Relaxed crystal structures

Ca6Si2O (P21/c), relaxed in r2SCAN+rVV10:
{"group": "P2_1/c", "cell": {"a": 6.754, "b": 6.822, "c": 11.715, "beta": 125.16}, "sites": [["Ca", "4e", 0.1804, 0.0109, 0.2448], ["Ca", "4e", 0.2396, 0.7183, 0.0333], ["Ca", "4e", 0.3156, 0.2071, 0.0343], ["Si", "4e", 0.258, 0.0351, 0.7502], ["O", "2a", 0, 0, 0]]}

SiO2 (C2/c), relaxed in r2SCAN+rVV10:
{"group": "C2/c", "cell": {"a": 13.658, "b": 4.787, "c": 8.576, "beta": 128.72}, "sites": [["Si", "4e", 0, 0.0387, 0.25], ["Si", "8f", 0.1664, 0.2629, 0.1503], ["O", "8f", 0.0598, 0.2361, 0.1768], ["O", "8f", 0.1097, 0.158, 0.9296], ["O", "8f", 0.2102, 0.4159, 0.6791]]}

CaSi2O5 (P-1), relaxed in r2SCAN+rVV10:
{"group": "P-1", "cell": {"a": 6.466, "b": 7.229, "c": 7.528, "alpha": 69.52, "beta": 82.05, "gamma": 84.72}, "sites": [["Ca", "2i", 0.1167, 0.5292, 0.2127], ["Ca", "2i", 0.3208, 0.9603, 0.3187], ["Si", "1a", 0, 0, 0], ["Si", "1h", 0.5, 0.5, 0.5], ["Si", "2i", 0.1545, 0.1847, 0.5771], ["Si", "2i", 0.2966, 0.7465, 0.776], ["Si", "2i", 0.3739, 0.3019, 0.93], ["O", "2i", 0.0273, 0.8471, 0.2423], ["O", "2i", 0.0642, 0.1992, 0.3848], ["O", "2i", 0.1199, 0.8053, 0.9341], ["O", "2i", 0.2138, 0.496, 0.8978], ["O", "2i", 0.2475, 0.4003, 0.5368], ["O", "2i", 0.2558, 0.099, 0.9849], ["O", "2i", 0.3248, 0.9986, 0.6327], ["O", "2i", 0.3842, 0.6895, 0.5792], ["O", "2i", 0.4493, 0.6573, 0.2547], ["O", "2i", 0.4772, 0.279, 0.1243]]}

Ca3Si2O7 (P21/c), relaxed in r2SCAN+rVV10:
{"group": "P2_1/c", "cell": {"a": 7.838, "b": 8.858, "c": 10.515, "beta": 119.57}, "sites": [["Ca", "4e", 0.2101, 0.075, 0.1684], ["Ca", "4e", 0.2842, 0.0921, 0.8403], ["Ca", "4e", 0.2887, 0.5596, 0.0083], ["Si", "4e", 0.0164, 0.2156, 0.41], ["Si", "4e", 0.433, 0.7345, 0.2963], ["O", "4e", 0.0263, 0.1029, 0.901], ["O", "4e", 0.0673, 0.1626, 0.5734], ["O", "4e", 0.1577, 0.1417, 0.3568], ["O", "4e", 0.21, 0.654, 0.2038], ["O", "4e", 0.4224, 0.601, 0.8576], ["O", "4e", 0.4498, 0.1018, 0.0887], ["O", "4e", 0.4935, 0.24, 0.3229]]}

Ca3SiO5 (R3m), relaxed in r2SCAN+rVV10:
{"group": "R3m", "cell": {"a": 7.101, "c": 25.035}, "sites": [["Ca", "9b", 0.1506, 0.8494, 0], ["Ca", "9b", 0.1663, 0.8337, 0.7769], ["Ca", "9b", 0.1827, 0.8173, 0.5546], ["Si", "3a", 0, 0, 0.2239], ["Si", "3a", 0, 0, 0.4377], ["Si", "3a", 0, 0, 0.6586], ["O", "3a", 0, 0, 0.0589], ["O", "3a", 0, 0, 0.1593], ["O", "3a", 0, 0, 0.3717], ["O", "3a", 0, 0, 0.5924], ["O", "3a", 0, 0, 0.8291], ["O", "3a", 0, 0, 0.9449], ["O", "9b", 0.1241, 0.8759, 0.6815], ["O", "9b", 0.1252, 0.8748, 0.4599], ["O", "9b", 0.2077, 0.7923, 0.9109]]}
